Relaxed structures: amorphous SiO2/HfO2 with an oxide layer of 75% Ti and 25% Cs

Each slab has the added oxide between SiO2 below and HfO2 above. Learned potentials melted, quenched and relaxed it. DFT then relaxed only its middle, for up to 12 steps.

A slab (Cs2Hf24O109Si24Ti6), relaxed in r2SCAN:
165
Lattice="10.5 0 0 0 10.5 0 0 0 29" pbc="T T F"
O 7.074 5.351 5.123
O 8.519 3.264 5.194
O 4.987 6.878 5.283
O 9.658 9.838 5.314
O 0.181 1.954 5.462
O 0.359 4.674 5.474
O 10.15 7.222 5.485
O 5.812 2.971 5.561
O 3.707 4.437 5.597
O 2.232 6.563 5.553
O 7.643 7.976 5.563
Si 7.146 3.866 5.791
Si 6.57 6.749 5.773
Si 9.993 3.36 5.885
Si 3.713 6.039 5.945
Si 9.18 8.419 5.99
Si 0.029 0.477 6.114
Si 0.732 6.16 6.054
O 3.584 1.677 6.206
Si 4.358 3.107 6.295
O 1.559 10.446 6.322
Si 2.772 0.63 7.164
O 7.267 3.893 7.416
O 6.54 6.491 7.361
O 9.819 3.483 7.497
O 3.912 6.239 7.549
O 6.38 9.726 7.548
O 9.779 0.637 7.558
O 9.44 8.628 7.609
O 0.684 6.24 7.684
O 3.672 9.899 7.766
O 4.418 3.445 7.865
O 2.139 1.494 8.392
Si 8.556 4.02 8.371
Si 5.299 6.483 8.373
Si 5.152 9.476 8.427
Si 9.726 9.904 8.634
O 8.817 5.601 8.694
Si 10.317 6.173 9.021
O 5.105 7.897 9.111
Si 4.501 3.926 9.367
O 5.486 5.236 9.443
O 0.625 10.152 9.54
O 8.364 3.13 9.718
O 8.509 9.935 9.693
Si 1.398 1.096 9.762
O 10.365 7.549 9.918
O 5.064 10.241 9.922
O 3.135 4.432 10.143
O 0.396 5.065 10.077
O 4.941 2.624 10.244
O 0.247 2.122 10.257
O 2.573 1.256 10.91
Si 9.305 2.486 10.875
Si 8.396 10.094 11.287
Si 3.982 1.952 11.372
Si 0.059 7.823 11.527
Si 5.265 9.916 11.451
O 8.652 1.181 11.599
Si 0.091 4.922 11.658
Si 2.998 4.625 11.755
Cs 6.949 6.4 11.761
O 6.879 9.681 11.828
O 9.526 3.729 11.943
O 9.499 9.016 11.914
O 1.641 8.028 11.953
O 4.339 8.669 12.017
O 4.757 0.791 12.214
O 3.575 6.111 12.161
O 10.069 6.383 12.201
O 3.697 3.26 12.377
O 1.498 4.564 12.356
Si 3.148 7.668 12.537
O 10.179 0.525 14.113
O 3.163 7.773 14.165
O 6.527 4.752 14.442
O 6.484 1.189 14.464
O 6.547 8.014 14.49
Cs 2.718 1.345 14.736
O 9.768 8.059 14.717
Ti 6.504 9.893 14.989
Ti 6.49 2.976 15.115
Ti 9.986 9.906 15.294
O 1.318 6.333 15.625
Hf 6.513 6.388 15.598
Ti 2.943 7.049 15.824
O 5.007 9.785 15.926
Ti 10.068 6.894 15.969
O 1.207 9.61 15.952
O 8.087 9.866 15.96
O 5.014 3.153 16.131
O 8.476 5.911 16.095
O 4.504 6.043 16.054
O 7.799 3.077 16.311
O 3.046 8.162 17.398
O 6.562 8.011 17.487
O 9.906 8.12 17.465
Hf 4.469 4.365 17.614
O 9.978 0.192 17.725
O 2.718 3.099 17.715
O 10.27 3.107 17.733
Hf 8.522 4.34 17.669
O 6.472 5.255 17.663
O 3.041 0.232 17.811
O 2.732 5.535 17.768
O 10.302 5.537 17.758
O 6.504 0.188 17.921
Hf 4.768 9.531 17.917
Hf 1.308 9.568 17.901
Hf 8.202 9.483 18.01
Ti 1.255 4.168 18.343
O 4.908 2.807 18.982
O 8.124 2.792 19.067
Hf 6.496 6.767 19.141
Hf 3.028 1.694 19.214
Hf 9.997 1.663 19.186
Hf 3.013 6.896 19.23
Hf 10.007 6.896 19.246
Hf 6.503 1.623 19.298
O 1.265 8.05 19.311
O 4.758 8.039 19.336
O 8.243 8.026 19.441
O 1.238 0.361 19.621
O 4.697 5.523 19.587
O 8.311 5.507 19.553
O 4.714 0.328 19.71
O 8.318 0.299 19.698
O 1.254 2.867 19.686
O 1.252 5.52 19.766
O 3.002 1.441 21.337
O 6.507 1.438 21.336
O 10.004 1.441 21.34
O 3.001 6.692 21.338
O 6.506 6.688 21.333
O 10.007 6.689 21.334
O 3.005 4.162 21.533
O 6.505 4.161 21.526
O 10.006 4.161 21.535
O 3.004 9.414 21.535
O 6.506 9.41 21.529
O 10.004 9.412 21.53
Hf 1.253 0.028 21.822
Hf 4.756 0.026 21.819
Hf 8.255 0.028 21.82
Hf 1.255 5.277 21.822
Hf 4.755 5.276 21.817
Hf 8.256 5.275 21.816
Hf 3.005 2.689 22.922
Hf 6.505 2.69 22.919
Hf 10.004 2.69 22.926
Hf 3.004 7.94 22.923
Hf 6.505 7.938 22.919
Hf 10.004 7.939 22.919
O 1.254 1.395 23.297
O 4.754 1.393 23.291
O 8.255 1.395 23.296
O 1.255 3.838 23.349
O 4.756 3.835 23.345
O 8.251 3.838 23.346
O 1.253 6.645 23.296
O 4.757 6.643 23.292
O 8.256 6.644 23.289
O 1.252 9.088 23.347
O 4.756 9.085 23.346
O 8.254 9.086 23.347

A slab (Cs2Hf24O109Si24Ti6), relaxed in r2SCAN:
165
Lattice="10.5 0 0 0 10.5 0 0 0 29" pbc="T T F"
O 1.726 0.815 5.149
O 8.563 4.352 5.202
O 4.494 1.259 5.348
O 8.873 7.211 5.282
O 9.904 9.843 5.27
O 7.326 1.817 5.473
O 9.898 2.016 5.507
O 2.766 3.223 5.53
Si 0.227 0.651 5.811
Si 2.967 1.622 5.841
O 5.592 3.574 5.754
O 6.58 5.995 5.811
Si 8.563 2.838 5.888
Si 8.208 5.837 5.858
Si 5.797 2.002 6.016
O 1.761 5.754 6.035
Si 9.53 8.482 6.097
Si 2.728 4.519 6.484
Si 5.654 4.928 6.619
O 4.114 5.325 6.745
O 0.451 7.987 6.651
Si 1.43 6.865 7.186
O 8.553 8.902 7.311
O 0.432 0.506 7.427
O 2.876 1.287 7.435
O 8.64 5.703 7.429
O 8.455 3.114 7.502
O 5.712 1.647 7.586
O 2.737 7.598 7.816
O 2.188 3.916 7.899
O 6.353 4.644 8.066
Si 7.969 4.474 8.276
Si 1.719 0.686 8.41
O 0.811 6.047 8.438
O 6.681 10.021 8.729
Si 8.082 9.222 8.808
Si 6.146 1.032 8.961
O 1.896 9.692 8.988
Si 1.587 4.796 9.145
Si 2.747 8.359 9.26
O 4.265 8.789 9.59
O 7.269 1.915 9.67
O 8.316 7.77 9.667
O 8.932 10.407 9.747
O 1.682 1.533 9.783
O 8.108 4.918 9.783
O 4.887 0.86 9.937
O 0.39 4.112 9.948
O 2.806 5.109 10.136
Si 8.434 1.272 10.592
Si 8.153 6.355 10.575
O 5.203 3.729 10.728
O 2.171 7.691 10.665
Si 4.594 9.96 10.668
O 9.268 2.604 10.993
Si 2.229 1.164 11.266
Si 10 4.054 11.286
O 6.716 6.686 11.279
Ti 3.792 4.14 11.386
O 5.836 9.36 11.523
O 3.218 10.373 11.457
O 9.328 5.636 11.586
O 2.859 2.513 11.881
O 7.852 0.766 12.023
Si 5.92 7.834 12.133
O 0.918 0.81 12.226
Si 2.671 7.541 12.217
O 4.311 7.502 12.2
O 0.399 3.728 12.604
O 5.423 1.474 13.038
O 2.375 6.112 13.004
O 1.855 8.63 13.15
Si 7.027 1.271 13.32
O 4.235 4.395 13.385
Ti 0.442 9.834 13.405
O 6.752 7.874 13.502
O 9.396 9.027 13.488
Ti 1.048 2.336 13.714
O 7.602 2.647 13.955
Ti 4.391 2.57 14.081
Si 3.383 5.561 14.203
O 7.144 0.08 14.441
O 2.722 1.978 14.448
O 0.464 0.561 14.741
Cs 10.167 5.984 14.689
Ti 7.77 8.92 14.659
O 4.243 6.787 14.784
O 0.271 3.036 15.112
O 2.68 4.822 15.452
O 5.261 2.518 15.602
O 6.304 5.055 15.589
Hf 7.228 3.233 15.826
O 6.457 8.165 16.045
Cs 3.629 9.828 15.995
Ti 5.528 6.545 16.124
O 8.866 8.683 16.132
O 8.553 1.575 16.428
Hf 0.099 1.682 16.595
O 8.629 4.41 16.681
O 0.997 0.093 17.444
Hf 2.656 4.864 17.475
O 4.214 6.337 17.487
O 1.367 3.151 17.603
O 1.302 6.23 17.681
Hf 7.783 8.354 17.769
O 6.659 6.528 17.911
O 6.526 10.085 17.893
O 6.834 2.957 17.986
Hf 7.899 1.061 18.289
Hf 8.049 5.021 18.428
O 9.067 6.881 18.53
O 9.767 1.782 18.686
O 8.972 9.81 18.769
O 4.048 4.229 18.863
O 4.364 1.214 19.132
O 4.171 8.389 19.301
Hf 0.415 10.167 19.266
Hf 5.347 2.919 19.445
Hf 0.347 6.458 19.374
Hf 5.238 6.703 19.381
Hf 0.605 3.095 19.486
O 9.646 4.572 19.488
Hf 5.277 10.004 19.518
O 1.091 8.327 19.808
O 1.632 4.843 19.921
O 6.571 4.82 19.923
O 6.66 8.222 19.87
O 1.448 1.286 19.999
O 6.819 1.259 19.997
O 0.246 3.04 21.571
O 5.495 3.04 21.577
O 0.244 6.541 21.573
O 5.493 6.542 21.578
O 0.243 10.039 21.572
O 5.492 10.041 21.578
O 2.774 3.041 21.771
O 8.023 3.041 21.774
O 2.772 6.54 21.771
O 8.021 6.544 21.775
O 2.771 10.041 21.772
O 8.02 10.042 21.775
Hf 1.66 1.291 22.055
Hf 6.91 1.292 22.063
Hf 1.661 4.789 22.056
Hf 6.911 4.792 22.061
Hf 1.659 8.29 22.056
Hf 6.907 8.292 22.064
Hf 4.246 3.039 23.161
Hf 9.498 3.041 23.159
Hf 4.244 6.539 23.162
Hf 9.497 6.541 23.159
Hf 4.243 10.04 23.162
Hf 9.496 10.04 23.159
O 0.291 1.292 23.527
O 5.54 1.29 23.534
O 0.292 4.788 23.527
O 5.541 4.79 23.532
O 0.292 8.291 23.53
O 5.54 8.29 23.537
O 3.099 1.291 23.584
O 8.351 1.292 23.588
O 3.1 4.79 23.585
O 8.353 4.793 23.587
O 3.099 8.29 23.584
O 8.352 8.293 23.588

A slab (Cs2Hf24O109Si24Ti6), relaxed in r2SCAN:
165
Lattice="10.5 0 0 0 10.5 0 0 0 29" pbc="T T F"
O 9.453 1.031 5.207
O 2.692 1.472 5.219
O 0.976 9.902 5.199
O 3.265 4.152 5.441
O 9.105 8.671 5.405
O 3.424 9.337 5.392
O 4.354 6.725 5.465
O 8.498 3.562 5.588
Si 9.963 10.041 5.718
O 0.69 3.065 5.837
Si 2.359 10.477 5.814
O 5.934 4.643 5.876
O 8.193 6.123 5.932
Si 9.647 2.476 6.001
Si 2.338 2.895 5.969
Si 4.397 5.188 6.08
Si 4.208 8.184 6.212
Si 7.524 4.675 6.316
Si 8.807 7.499 6.538
O 5.645 8.907 6.49
O 9.979 10.101 7.34
O 2.252 0.192 7.446
O 10.143 7.243 7.402
O 2.799 2.696 7.526
O 9.347 2.107 7.564
O 3.961 5.355 7.648
O 3.351 7.867 7.565
O 7.769 8.031 7.645
O 7.481 0.161 7.692
Si 6.704 9.219 7.675
O 7.533 4.379 7.903
Si 9.003 0.622 8.122
Si 2.952 1.328 8.39
Si 3.072 6.487 8.4
O 1.5 6.109 8.533
O 4.458 0.77 8.654
Si 10.482 6.572 8.811
O 6.009 9.262 9.146
O 9.512 5.345 9.261
Si 8.124 4.511 9.401
O 9.374 0.485 9.659
Si 5.334 0.1 9.83
O 2.393 1.555 9.905
O 3.677 6.583 9.874
O 10.297 7.745 9.897
O 8.343 3.032 10.032
O 6.451 1.202 10.289
O 7.051 5.211 10.441
Si 7.489 2.123 11.09
O 2.046 8.229 11.128
O 4.551 10.118 11.103
Si 9.861 0.648 11.186
Si 3.167 7.032 11.328
Si 0.423 8.22 11.307
O 0.468 1.744 11.534
Si 2.108 1.692 11.528
O 4.7 4.537 11.656
O 10.334 9.689 11.658
Si 6.295 4.683 11.808
Cs 7.326 8.351 11.831
O 8.491 1.141 11.932
O 6.836 3.174 12.131
O 4.347 7.71 12.135
O 2.596 3.117 12.159
O 2.496 5.784 12.151
O 2.602 0.514 12.5
O 10.497 7.214 12.455
Si 3.363 4.464 12.588
Ti 3.755 9.458 12.681
O 6.571 5.723 13.01
O 5.211 9.577 13.714
O 2.472 8.484 13.898
Ti 0.846 7.273 14.135
O 3.733 4.677 14.174
O 0.236 5.677 14.797
O 0.09 8.698 14.765
Ti 6.543 5.851 14.85
Cs 8.922 1.352 15.041
O 8.239 5.819 15.171
O 4.121 2.358 15.279
Si 4.347 3.927 15.517
O 5.997 4.203 15.458
Ti 1.881 9.146 15.632
Ti 5.169 9.381 15.555
O 3.501 10.214 15.639
O 5.895 7.365 15.748
O 1.582 3.044 15.759
Ti 2.55 1.6 15.921
Si 9.627 5.388 15.915
O 6.333 0.063 16.002
O 1.097 0.304 16.062
O 1.717 7.376 16.092
O 9.703 3.893 16.443
O 4.16 4.487 17.054
O 9.673 6.261 17.306
O 4.944 9.026 17.603
Hf 0.83 3.493 17.67
O 2.327 1.796 17.786
O 4.985 1.895 17.843
O 7.464 2.009 17.797
O 7.052 5.465 17.793
O 10.232 8.998 17.837
O 2.235 9.056 17.789
O 10.231 1.783 17.861
O 1.695 5.36 17.938
Hf 6.245 7.357 17.921
O 7.47 8.966 17.866
Hf 6.12 3.608 18.049
Hf 0.89 7.277 18.032
Hf 6.21 0.253 18.098
Hf 0.837 0.149 18.25
O 4.591 6.953 19.006
O 9.88 3.892 19.196
Hf 3.294 5.293 19.203
Hf 8.691 5.527 19.229
Hf 8.817 2.011 19.311
Hf 3.587 8.897 19.256
Hf 8.842 8.935 19.348
Hf 3.629 1.923 19.369
O 4.71 3.799 19.497
O 4.711 0.102 19.558
O 9.929 7.133 19.595
O 7.427 0.247 19.749
O 9.912 0.187 19.708
O 2.161 3.546 19.686
O 7.388 3.706 19.729
O 2.186 7.218 19.708
O 7.351 7.213 19.72
O 2.198 0.187 19.788
O 3.296 1.936 21.407
O 8.547 1.935 21.409
O 3.296 5.43 21.405
O 8.545 5.432 21.41
O 3.294 8.935 21.403
O 8.543 8.933 21.408
O 0.768 1.938 21.604
O 6.018 1.931 21.597
O 0.766 5.434 21.601
O 6.017 5.428 21.602
O 0.766 8.935 21.603
O 6.016 8.929 21.6
Hf 1.882 0.186 21.89
Hf 7.133 0.181 21.89
Hf 1.885 3.686 21.892
Hf 7.136 3.68 21.89
Hf 1.88 7.184 21.887
Hf 7.131 7.179 21.891
Hf 4.55 1.929 22.991
Hf 9.799 1.935 22.994
Hf 4.547 5.427 22.991
Hf 9.798 5.432 22.994
Hf 4.545 8.929 22.988
Hf 9.795 8.933 22.993
O 0.443 0.185 23.415
O 3.252 0.181 23.363
O 5.694 0.18 23.412
O 8.501 0.183 23.365
O 0.447 3.686 23.42
O 3.255 3.684 23.367
O 5.697 3.676 23.416
O 8.504 3.683 23.367
O 0.443 7.182 23.416
O 3.251 7.185 23.358
O 5.692 7.178 23.415
O 8.5 7.186 23.366

A slab (Cs2Hf24O109Si24Ti6), relaxed in r2SCAN:
165
Lattice="10.5 0 0 0 10.5 0 0 0 29" pbc="T T F"
O 9.097 1.572 5.266
O 8.231 4.339 5.355
O 7.171 6.848 5.356
O 8.261 9.441 5.412
O 0.413 10.182 5.655
Si 9.341 0.075 5.917
O 5.529 4.785 6.027
Si 7.1 5.345 6.036
Si 7.196 8.347 6.044
O 3.192 10.084 6.007
Si 8.939 3.014 6.058
O 5.653 8.899 6.062
O 5.599 0.946 6.24
O 2.897 3.779 6.479
O 10.487 3.394 6.569
Si 4.717 10.113 6.627
Si 1.708 10.411 6.639
O 1.726 1.472 7.078
O 7.702 2.66 7.082
Si 1.526 3.075 7.143
Si 4.393 4.19 7.085
Si 6.295 1.896 7.379
O 9.164 0.213 7.535
O 7.541 5.536 7.596
O 7.702 8.119 7.573
O 5.116 2.912 7.781
O 1.435 9.415 7.895
O 4.487 10.1 8.236
O 4.138 5.215 8.318
Si 7.386 6.855 8.54
O 6.744 0.899 8.57
O 1.603 3.578 8.676
Si 8.28 0.438 8.855
O 5.848 6.997 9.039
Si 1.424 9.511 9.527
Si 4.804 5.918 9.601
O 8.984 1.649 9.673
O 8.35 6.695 9.79
O 8.099 9.686 9.888
Si 4.389 10.141 9.856
O 0.683 0.365 9.997
O 0.428 5.513 10.067
O 0.646 8.196 10.058
Si 1.232 4.096 10.152
O 2.902 9.606 10.169
O 3.606 6.711 10.323
O 5.509 9.148 10.441
O 4.663 1.052 10.667
Si 10.224 1.464 10.691
O 5.469 4.924 10.706
O 0.436 2.903 10.895
Si 0.482 6.88 10.966
O 2.525 4.428 11.085
Si 6.973 9.43 11.053
Si 8.183 6.741 11.396
Si 2.991 5.931 11.599
O 6.448 2.825 11.709
O 7.394 8.079 11.833
Si 5.682 1.408 11.911
O 9.688 6.939 11.932
O 6.814 0.24 11.989
Si 6.284 4.406 12.049
O 7.607 5.365 11.995
O 1.679 6.754 12.043
O 9.709 0.926 12.114
O 4.005 5.762 12.775
O 4.867 1.496 13.318
Si 9.971 1.198 13.689
O 5.911 4.421 13.676
O 0.982 0.666 14.005
O 9.839 2.797 13.984
O 5.871 7.525 14.131
Cs 2.407 3.71 14.271
Ti 4.882 6.246 14.373
O 8.977 0.266 14.596
Cs 8.787 7.618 14.78
Si 4.92 1.154 14.921
O 3.139 6.718 15.086
O 6.203 0.193 15.183
O 8.135 4.749 15.241
O 3.356 0.877 15.32
Ti 6.553 3.979 15.541
Ti 9.612 3.684 15.63
Ti 1.611 0.516 15.707
O 7.896 2.364 15.93
O 5.259 2.475 15.855
O 0.171 5.106 15.929
Ti 7.835 0.628 16.009
O 5.511 5.401 16.044
O 1.265 9.19 16.064
O 0.533 2.055 16.161
Ti 2.84 7.924 16.299
O 4.203 9.034 16.256
O 9.34 0.212 17.532
O 6.775 0.28 17.713
O 9.408 3.744 17.661
O 6.701 3.896 17.731
O 9.5 7.389 17.748
O 4.041 7.181 17.782
O 1.526 7.296 17.754
O 1.485 0.41 17.879
O 4.177 3.896 17.918
O 6.613 7.403 17.889
O 4.293 0.467 17.959
O 1.389 3.837 18.029
Hf 0.139 5.554 17.984
Hf 5.271 9.092 18.005
Hf 0.176 9.061 18.067
Hf 0.215 2.107 18.182
Hf 5.29 2.196 18.151
Hf 5.361 5.609 18.164
Hf 8.022 0.275 19.343
Hf 8.024 3.814 19.306
Hf 8.042 7.361 19.309
Hf 2.851 0.383 19.41
Hf 2.803 3.892 19.429
O 9.144 5.544 19.418
Hf 2.759 7.279 19.432
O 9.14 2.031 19.509
O 3.893 9.047 19.503
O 9.19 9.113 19.546
O 6.613 2.116 19.739
O 3.91 2.154 19.689
O 3.945 5.624 19.721
O 6.658 5.554 19.788
O 1.355 5.672 19.792
O 1.36 9.059 19.755
O 6.634 9.158 19.796
O 1.406 2.045 19.858
O 2.523 0.345 21.479
O 7.775 0.352 21.486
O 2.525 3.848 21.48
O 7.775 3.842 21.486
O 2.524 7.346 21.484
O 7.774 7.347 21.485
O 5.247 0.348 21.675
O 10.496 0.346 21.675
O 5.247 3.846 21.679
O 10.497 3.848 21.677
O 5.248 7.346 21.68
O 10.496 7.347 21.678
Hf 1.111 2.097 21.961
Hf 6.364 2.097 21.971
Hf 1.112 5.598 21.967
Hf 6.361 5.596 21.969
Hf 1.112 9.097 21.965
Hf 6.362 9.098 21.966
Hf 3.775 0.345 23.065
Hf 9.027 0.346 23.069
Hf 3.775 3.844 23.067
Hf 9.027 3.845 23.07
Hf 3.776 7.345 23.068
Hf 9.026 7.346 23.069
O 2.481 2.097 23.434
O 7.732 2.1 23.449
O 2.481 5.597 23.442
O 7.732 5.598 23.442
O 2.481 9.101 23.44
O 7.732 9.1 23.44
O 4.922 2.094 23.493
O 10.175 2.095 23.49
O 4.923 5.595 23.493
O 10.173 5.596 23.493
O 4.922 9.096 23.49
O 10.173 9.097 23.493

A slab (Cs2Hf24O109Si24Ti6), relaxed in r2SCAN:
165
Lattice="10.5 0 0 0 10.5 0 0 0 30" pbc="T T F"
O 8.393 4.509 5.495
O 8.244 7.063 5.485
O 7.973 9.884 5.57
O 0.347 5.81 5.706
O 7.394 2.097 5.837
O 5.726 4.216 5.97
O 3.001 4.612 5.999
Si 9.213 5.822 6.021
O 9.852 1.128 6.173
Si 8.248 0.815 6.346
Si 7.237 3.66 6.274
Si 8.273 8.459 6.326
O 0.649 3.451 6.417
Si 1.443 4.853 6.51
O 4.195 2.248 6.606
Si 4.308 3.884 6.693
O 9.821 8.393 6.763
Si 0.405 1.994 7.053
O 1.873 1.411 7.304
O 9.158 5.789 7.648
O 1.326 9.439 7.573
Si 3.43 1.327 7.694
O 7.431 8.527 7.742
O 3.8 10.243 7.798
O 7.784 0.582 7.899
O 7.485 3.846 7.886
O 1.698 5.361 8.04
Si 0.031 8.687 8.166
O 4.382 4.26 8.297
O 10.147 2.132 8.449
O 3.086 7.684 8.361
Si 2.68 9.255 8.421
Si 8.338 4.94 8.744
Si 7.905 9.722 8.78
Si 1.965 6.646 8.979
O 0.535 7.417 9.036
O 9.495 9.501 9.11
O 3.798 1.893 9.166
Si 3.466 3.445 9.48
O 1.802 3.471 9.529
Si 0.2 3.092 9.648
O 9.568 4.283 9.678
O 7.318 5.743 9.678
O 2.394 9.617 9.994
O 7.17 9.987 10.213
O 2.549 6.168 10.372
O 4.068 3.774 10.925
O 0.194 2.189 10.97
Si 6.708 5.682 11.184
O 5.172 6.234 11.163
Si 3.629 6.535 11.537
Si 2.389 9.308 11.583
O 6.879 4.144 11.712
Si 7.494 10.499 11.744
O 9.096 0.271 11.886
O 3.471 8.111 11.892
O 7.575 6.7 12.064
O 0.916 8.828 12.082
O 6.784 1.456 12.179
Si 9.943 1.591 12.247
O 2.769 0.15 12.406
Si 3.617 3.905 12.486
O 3.117 5.456 12.647
O 8.921 2.749 12.726
O 2.484 2.792 12.726
Si 7.303 2.956 12.739
O 7.101 9.339 12.805
Si 2.194 1.333 13.38
O 0.559 1.355 13.388
O 4.762 3.696 13.553
Cs 0.148 4.835 13.575
O 9.53 7.579 13.604
Ti 7.695 7.705 13.591
Si 0.466 8.347 13.581
O 1.667 7.365 14.073
O 7.05 3.377 14.292
O 6.707 6.342 14.482
O 0.21 9.606 14.561
O 2.885 1.106 14.826
Cs 5.916 0.548 14.938
Ti 5.627 4.459 15.058
O 4.356 5.973 15.148
Ti 2.891 7.097 15.476
O 7.327 8.499 15.486
O 2.259 3.531 15.559
Ti 5.989 7.099 16.114
O 2.032 8.774 16.165
Ti 3.292 2.265 16.314
O 4.849 3.24 16.293
O 4.403 8.197 16.251
Ti 0.466 9.751 16.358
O 10 3.768 16.608
O 1.921 6.135 16.601
O 9.236 0.369 16.655
O 6.215 5.299 16.749
Hf 1.322 4.325 17.126
Hf 8.084 9.178 17.281
O 4.262 0.751 17.355
Hf 9.012 2.244 17.389
O 10.101 8.466 17.387
O 1.442 0.337 17.502
O 7.158 2.627 17.487
Hf 3.232 9.516 17.589
O 6.843 7.577 17.785
O 2.335 2.691 17.948
O 6.814 10.347 18.236
Hf 6.065 4.041 18.416
O 4.701 8.796 18.79
O 4.137 4.669 19.002
O 2.04 8.39 18.986
O 9.962 2.511 19.113
O 1.084 4.778 19.086
O 7.801 4.752 19.182
Hf 5.279 0.676 19.269
O 8.564 8.774 19.311
Hf 1.556 1.383 19.371
Hf 10.475 8.279 19.493
O 3.211 0.291 19.657
O 5.622 2.529 19.822
Hf 6.646 8.22 19.769
Hf 9.601 4.555 19.863
O 0.425 10.28 20.153
Hf 2.759 4.628 20.337
O 10.206 6.447 20.286
Hf 3.612 8.051 20.291
O 5.261 6.845 20.413
O 1.746 2.841 20.774
O 5.846 9.823 20.784
O 2.38 6.587 20.951
O 7.504 7.43 21.514
O 9.949 8.36 21.702
O 9.384 4.205 21.815
O 4.185 4.704 22.056
Hf 0.11 10.234 22.13
O 4.202 1.324 22.216
O 6.816 1.322 22.165
O 9.523 1.427 22.194
O 6.713 4.769 22.175
O 4.252 8.174 22.18
O 1.431 4.797 22.399
Hf 0.761 6.793 22.382
Hf 5.692 3.051 22.552
Hf 5.798 6.584 22.582
O 1.502 1.138 22.724
Hf 0.36 2.995 22.659
O 1.524 8.741 22.929
Hf 5.599 10.263 22.895
Hf 8.373 8.005 23.253
O 6.398 8.532 23.384
Hf 8.285 4.697 23.577
O 9.677 6.43 23.589
Hf 8.152 1.384 23.73
Hf 2.978 4.8 23.701
O 9.113 9.905 23.692
Hf 3.219 8.146 23.838
Hf 3.078 1.52 23.863
O 4.325 3.121 24.092
O 7.046 3.136 24.06
O 4.403 6.412 24.101
O 7.247 6.371 24.079
O 1.949 6.555 24.143
O 9.521 3.054 24.212
O 1.847 3.13 24.264
O 3.779 10.101 24.287
O 6.536 0.441 24.47
